Relaxed surfaces of Ca3Te2Be3O12 (Ia-3d)

Miller indices refer to the conventional cell with roughly a = 11.9 Å. A slab's termination, or an adsorbate's site, needn't be the most stable one. Unless it was free, the lattice is the bulk crystal's, which may come from another functional.

A (110) slab (24 Be, 24 Ca, 96 O and 16 Te atoms), relaxed in r2SCAN with the first 80 atoms held:
160
Lattice="10.3298 0 0 -3.4433 9.739 0 0 0 31.7937" pbc="T T F"
O 5.925 2.6 11.727
O 6.126 7.139 11.727
Ca 2.582 0 12.172
Be 4.304 2.435 12.172
Ca 6.026 4.87 12.172
Be -2.582 7.304 12.172
O 3.919 4.018 12.616
O 8.132 5.721 12.616
O 9.214 0.11 12.711
O 2.838 9.629 12.711
Ca 7.747 1.826 13.226
Be 0.861 3.043 13.226
Be 0.861 6.696 13.226
Ca 4.304 7.913 13.226
O -0.76 3.511 13.305
O 2.482 6.228 13.305
O 4.049 1.304 13.4
O -2.327 8.435 13.4
O 1.116 1.414 13.591
O 0.606 8.325 13.591
O 7.007 3.798 14.185
O 5.045 5.941 14.185
Te 0 0 14.28
Te 5.165 0 14.28
Te -1.722 4.87 14.28
Te 3.443 4.87 14.28
O 1.842 3.798 14.375
O -0.12 5.941 14.375
O 6.281 1.414 14.969
O 5.77 8.325 14.969
O 9.214 1.304 15.16
O 2.838 8.435 15.16
Ca 2.582 1.826 15.334
Be 6.026 3.043 15.334
O 4.405 3.511 15.255
O 7.647 6.228 15.255
Be 6.026 6.696 15.334
Ca -0.861 7.913 15.334
O 4.049 0.11 15.849
O -2.327 9.629 15.849
O -1.246 4.018 15.944
O 2.967 5.721 15.944
Ca 7.747 0 16.389
Be -0.861 2.435 16.389
Ca 0.861 4.87 16.389
Be 2.582 7.304 16.389
O 0.76 2.6 16.833
O 0.961 7.139 16.833
O 6.41 3.45 16.928
O 5.641 6.289 16.928
Be 4.304 0.609 17.443
Ca 4.304 4.261 17.443
Ca 7.747 5.478 17.443
Be -2.582 9.13 17.443
O 3.323 1.981 17.522
O -1.601 7.758 17.522
O 8.488 1.817 17.617
O 3.564 7.922 17.617
O 5.925 0.911 17.808
O 6.126 8.828 17.808
O 2.198 4.302 18.403
O -0.476 5.437 18.403
Te 1.722 2.435 18.497
Te 6.887 2.435 18.497
Te 0 7.304 18.497
Te 5.165 7.304 18.497
O 1.246 0.568 18.592
O 0.476 9.171 18.592
O 7.848 3.958 19.186
O 4.204 5.781 19.186
O 5.285 3.052 19.378
O 6.766 6.687 19.378
O 0.12 2.888 19.472
O 1.601 6.851 19.472
Ca 9.469 0.609 19.552
Be -0.861 4.261 19.552
Be 2.582 5.478 19.552
Ca 2.582 9.13 19.552
O 7.363 1.419 20.067
O 4.689 8.32 20.067
O 9.799 0.846 7.586
O 2.252 8.893 7.586
Ca 7.747 0 7.901
Ca 0.861 4.87 8.086
Be 9.454 2.05 8.362
O 7.867 2.312 8.431
O 4.185 7.427 8.431
Be 2.597 7.689 8.362
O 2.246 1.387 8.582
O -0.525 8.352 8.582
Ca 4.35 0.506 8.713
Ca -2.628 9.233 8.713
O 5.249 2.913 9.063
O 0.134 3.077 9.137
O 1.587 6.662 9.137
O 6.802 6.826 9.063
O 2.69 3.972 9.329
O -0.969 5.767 9.329
Be 4.303 4.079 9.424
Be 7.748 5.66 9.424
O 6.395 0.584 9.951
Te 6.851 2.437 10.029
Te 5.2 7.302 10.029
O 5.657 9.155 9.951
Te 1.756 2.365 10.069
Te -0.035 7.374 10.069
O 7.351 4.338 10.203
O 4.7 5.401 10.203
O 0.734 0.889 10.744
O 0.988 8.85 10.744
O 3.346 1.86 10.991
O 8.478 1.988 11.018
O 3.573 7.751 11.018
O -1.624 7.879 10.991
Be 9.47 0.578 11.108
Ca -0.85 4.225 11.132
Ca 2.572 5.514 11.132
Be 2.581 9.161 11.108
O 1.247 3.445 11.602
O 0.474 6.294 11.602
O 2.678 2.253 20.156
O -0.956 7.486 20.156
Ca 2.582 0 20.478
Be 4.269 2.554 20.578
Be 7.783 7.185 20.578
Ca 6.026 4.87 20.654
O 4.656 0.902 20.994
O -2.935 8.837 20.994
O -0.644 4.823 21.073
O 2.366 4.916 21.073
Be 7.72 1.887 21.671
Be 4.332 7.852 21.671
O 9.361 1.282 21.843
Ca 0.812 3.144 21.752
O 4.57 3.553 21.822
O 7.481 6.186 21.822
Ca 0.91 6.595 21.752
O 2.69 8.457 21.843
O 7.484 3.415 21.994
O 4.568 6.324 21.994
Te 5.153 0.152 22.611
Te 6.898 9.587 22.611
O 1.547 1.013 22.662
O 0.174 8.726 22.662
Te -1.685 4.858 22.753
Te 3.407 4.881 22.753
O 6.718 1.138 22.894
O 5.333 8.601 22.894
O 2.467 3.286 23.334
O -0.746 6.453 23.334
Be 2.753 1.826 23.408
Be -1.031 7.913 23.408
O -0.496 3.69 23.486
O 2.217 6.049 23.486
O 4.216 1.296 23.808
Ca 6.013 3.157 23.839
Ca 6.038 6.582 23.839
O -2.494 8.443 23.808
O 4.63 4.835 24.182
O 7.421 4.904 24.182

A (110) slab (24 Be, 24 Ca, 96 O and 16 Te atoms), relaxed in r2SCAN:
160
Lattice="10.3298 0 0 -3.4433 9.739 0 0 0 31.8884" pbc="T T F"
O 4.377 5.324 6.727
O 0.133 7.921 7.337
Te 1.332 9.48 7.439
O 2.831 0.432 7.731
Be -1.203 8.68 7.665
O 2.504 3.133 7.805
Te 3.322 4.746 8.074
O 8.428 4.447 8.207
O -2.377 7.938 8.183
O 5.202 1.371 8.405
Ca 6.173 6.719 8.43
O 2.114 6.026 8.522
Be 2.513 1.72 8.56
Ca 6.526 3.2 8.638
Ca -0.576 6.276 8.76
O 2.282 8.683 8.934
O 9.826 0.858 9.231
O 7.568 5.144 9.202
O 4.707 4.667 9.283
Ca 7.816 0.022 9.718
Be 2.549 7.27 9.708
Be -0.744 2.131 9.967
O 4.262 7.436 9.993
O 2.349 1.472 10.078
O 7.944 2.291 10.148
O -0.361 8.4 10.276
Ca -2.551 9.172 10.301
Ca 4.431 0.619 10.634
O 6.79 6.843 10.69
O 5.434 2.886 10.796
O 0.215 3.086 10.801
Be 7.802 5.52 10.825
Be 4.451 4.186 10.874
O 1.65 6.736 10.91
O 2.847 3.939 11.009
O -0.947 5.882 11.041
O 6.508 0.561 11.645
O 5.729 9.156 11.598
Te 1.806 2.474 11.67
Te 5.246 7.305 11.724
Te 6.979 2.432 11.813
Te 0.071 7.377 11.794
O 7.446 4.311 11.91
O 4.781 5.439 11.888
O 0.867 0.901 12.293
O 1.063 8.885 12.494
O 3.407 1.832 12.567
O 8.602 1.973 12.717
Ca -0.731 4.304 12.744
Ca 2.619 5.489 12.735
O 3.646 7.767 12.679
O -1.538 7.927 12.672
Be 9.608 0.582 12.756
Be 2.656 9.145 12.813
O 1.335 3.452 13.268
O 0.543 6.303 13.324
O 6.011 2.586 13.447
O 6.216 7.142 13.378
Ca 2.624 0.036 13.803
Be 4.365 2.433 13.842
Ca 6.111 4.882 13.886
Be -2.49 7.319 13.855
O 4 4.009 14.279
O 8.213 5.735 14.303
O 9.33 0.108 14.357
O 2.946 9.645 14.382
Ca 7.866 1.827 14.921
Be 0.944 3.052 14.877
O 2.572 6.229 14.947
Be 0.948 6.705 14.897
Ca 4.396 7.916 14.883
O -0.672 3.531 14.955
O 4.122 1.299 15.06
O -2.233 8.442 15.091
O 1.191 1.426 15.246
O 0.691 8.33 15.264
O 5.134 5.946 15.838
Te 0.088 0.001 15.95
Te 5.253 0.001 15.939
O 7.096 3.8 15.865
Te 3.529 4.877 15.936
O 1.931 3.8 16.024
Te -1.636 4.877 15.953
O -0.031 5.946 16.051
O 6.356 1.426 16.643
O 5.856 8.33 16.625
O 9.287 1.299 16.829
O 2.931 8.442 16.797
O 4.493 3.531 16.934
O 7.737 6.229 16.942
Ca 2.701 1.827 16.967
Be 6.108 3.052 17.011
Be 6.113 6.705 16.991
Ca -0.769 7.916 17.006
O 4.165 0.108 17.532
O -2.219 9.645 17.506
O -1.165 4.009 17.609
O 3.048 5.735 17.586
Be -0.8 2.433 18.047
Ca 0.946 4.882 18.002
Be 2.675 7.319 18.033
Ca 7.789 0.036 18.086
O 0.846 2.586 18.442
O 1.051 7.142 18.511
O 6.5 3.452 18.62
O 5.708 6.303 18.565
Be 4.444 0.582 19.132
Ca 4.434 4.304 19.145
Be -2.509 9.145 19.075
O 3.438 1.973 19.171
Ca 7.784 5.489 19.154
O -1.519 7.767 19.21
O 3.627 7.927 19.217
O 8.572 1.832 19.322
O 6.228 8.885 19.394
O 6.032 0.901 19.596
O 2.281 4.311 19.978
O -0.384 5.439 20
Te 1.814 2.432 20.076
Te 5.236 7.377 20.095
O 1.343 0.561 20.243
Te 6.97 2.474 20.218
Te 0.082 7.305 20.164
O 0.564 9.156 20.291
O 4.218 5.882 20.848
O 8.012 3.939 20.879
Be -0.714 4.186 21.015
O 6.814 6.736 20.978
O 0.269 2.886 21.092
O 5.38 3.086 21.087
Be 2.637 5.52 21.064
O 1.626 6.843 21.198
Ca 9.596 0.619 21.254
O 4.804 8.4 21.612
Ca 2.614 9.172 21.588
O 2.779 2.291 21.741
O 7.513 1.472 21.811
Be 4.421 2.131 21.922
O -0.903 7.436 21.895
Ca 2.651 0.022 22.171
Be 7.714 7.27 22.181
O -0.458 4.667 22.605
O 4.661 0.858 22.658
O 2.403 5.144 22.686
O -2.882 8.683 22.954
Ca 4.589 6.276 23.128
Be 7.678 1.72 23.328
Ca 1.361 3.2 23.25
O 7.279 6.026 23.366
O 0.037 1.371 23.483
Ca 1.008 6.719 23.458
O 3.263 4.447 23.681
O 2.788 7.938 23.706
Te 8.487 4.746 23.814
O 7.669 3.133 24.084
O 7.996 0.432 24.158
Be 3.962 8.68 24.224
Te 6.497 9.48 24.449
O 5.298 7.921 24.551
O -0.788 5.324 25.162

A (100) slab (24 Be, 24 Ca, 96 O and 16 Te atoms), relaxed in r2SCAN with the first 68 atoms held:
160
Lattice="11.9278 0 0 0 11.9278 0 0 0 26.9478" pbc="T T F"
O 1.799 0.42 11.429
O 10.129 5.544 11.429
O 4.165 6.384 11.429
O 7.763 11.508 11.429
O 11.374 1.799 11.563
O 0.554 4.165 11.563
O 6.518 7.763 11.563
O 5.41 10.129 11.563
Te 0 0 11.983
Te 5.964 0 11.983
Be 2.982 1.491 11.983
Ca 8.946 1.491 11.983
Ca 2.982 4.473 11.983
Be 8.946 4.473 11.983
Te 0 5.964 11.983
Te 5.964 5.964 11.983
Be 2.982 7.455 11.983
Ca 8.946 7.455 11.983
Ca 2.982 10.437 11.983
Be 8.946 10.437 11.983
O 6.518 1.799 12.403
O 5.41 4.165 12.403
O 11.374 7.763 12.403
O 0.554 10.129 12.403
O 4.165 0.42 12.537
O 7.763 5.544 12.537
O 1.799 6.384 12.537
O 10.129 11.508 12.537
O 2.428 2.562 13.166
O 9.5 3.402 13.166
O 3.536 8.526 13.166
O 8.392 9.366 13.166
Ca 0 2.982 13.474
Be 5.964 2.982 13.474
Be 0 8.946 13.474
Ca 5.964 8.946 13.474
O 0.42 0.554 13.782
O 11.508 5.41 13.782
O 5.544 6.518 13.782
O 6.384 11.374 13.782
O 8.526 1.183 14.411
O 3.402 4.781 14.411
O 9.366 7.147 14.411
O 2.562 10.745 14.411
O 4.781 2.428 14.545
O 7.147 3.536 14.545
O 1.183 8.392 14.545
O 10.745 9.5 14.545
Be 1.491 0 14.965
Ca 4.473 0 14.965
Be 7.455 0 14.965
Ca 10.437 0 14.965
Te 2.982 2.982 14.965
Te 8.946 2.982 14.965
Ca 1.491 5.964 14.965
Be 4.473 5.964 14.965
Ca 7.455 5.964 14.965
Be 10.437 5.964 14.965
Te 2.982 8.946 14.965
Te 8.946 8.946 14.965
O 10.745 2.428 15.385
O 1.183 3.536 15.385
O 7.147 8.392 15.385
O 4.781 9.5 15.385
O 2.562 1.183 15.519
O 9.366 4.781 15.519
O 3.402 7.147 15.519
O 8.526 10.745 15.519
Ca 0 2.982 7.475
Ca 5.964 8.946 7.475
O 2.586 1.987 7.614
O 9.342 3.977 7.614
O 3.378 7.95 7.614
O 8.55 9.941 7.614
O 11.46 0.871 7.893
O 0.468 5.093 7.893
O 6.432 6.835 7.893
O 5.496 11.057 7.893
O 7.357 2.275 8.585
O 4.571 3.689 8.585
O 10.534 8.239 8.585
O 1.393 9.653 8.585
Ca 1.456 0.108 8.691
Ca 10.472 5.855 8.691
Ca 4.508 6.072 8.691
Ca 7.419 11.819 8.691
Be 10.789 0.457 9.135
Te 9.032 2.889 9.07
Te 2.896 3.075 9.07
Be 1.139 5.507 9.135
Be 7.103 6.421 9.135
Te 8.859 8.853 9.07
Te 3.068 9.039 9.07
Be 4.825 11.471 9.135
O 9.411 1.067 9.574
O 1.155 2.521 9.577
O 10.773 3.443 9.577
O 2.516 4.897 9.574
O 8.48 7.031 9.574
O 4.809 8.485 9.577
O 7.119 9.407 9.577
O 3.447 10.86 9.574
O 5.606 0.509 10.152
O 6.322 5.455 10.152
O 0.358 6.472 10.152
O 11.57 11.419 10.152
Ca 5.964 2.982 10.304
Ca 0 8.946 10.304
Be 0 2.982 10.576
Be 5.964 8.946 10.576
O 3.556 2.469 10.753
O 8.372 3.495 10.753
O 2.408 8.433 10.753
O 9.52 9.459 10.753
O 6.448 0.494 16.137
O 5.48 5.47 16.137
O 11.444 6.458 16.137
O 0.484 11.434 16.137
Be 0 2.982 16.442
Ca 5.964 2.982 16.438
Ca 0 8.946 16.438
Be 5.964 8.946 16.442
O 8.291 2.732 16.742
O 3.637 3.232 16.742
O 9.6 8.696 16.742
O 2.327 9.196 16.742
O 0.727 1.961 17.517
O 11.201 4.003 17.517
O 5.237 7.925 17.517
O 6.691 9.967 17.517
Te 0.17 0.23 17.824
O 10.28 0.366 17.842
O 1.648 5.598 17.842
Te 11.758 5.734 17.824
Te 5.794 6.194 17.824
O 7.612 6.33 17.842
O 4.316 11.562 17.842
Te 6.134 11.697 17.824
O 5.949 1.616 18.441
Ca 3.212 1.768 18.374
Ca 8.715 4.196 18.374
O 5.979 4.348 18.441
O 0.015 7.58 18.441
Ca 2.752 7.732 18.374
Ca 9.176 10.159 18.374
O 11.912 10.312 18.441
O 1.656 0.044 19.021
O 10.272 5.92 19.021
O 4.308 6.008 19.021
O 7.62 11.883 19.021
Be 7.391 1.497 19.242
Be 4.536 4.467 19.242
Be 10.5 7.461 19.242
Be 1.428 10.431 19.242
Be 5.964 2.982 19.532
Be 0 8.946 19.532
O 7.506 2.806 19.9
O 4.421 3.158 19.9
O 10.385 8.77 19.9
O 1.542 9.122 19.9
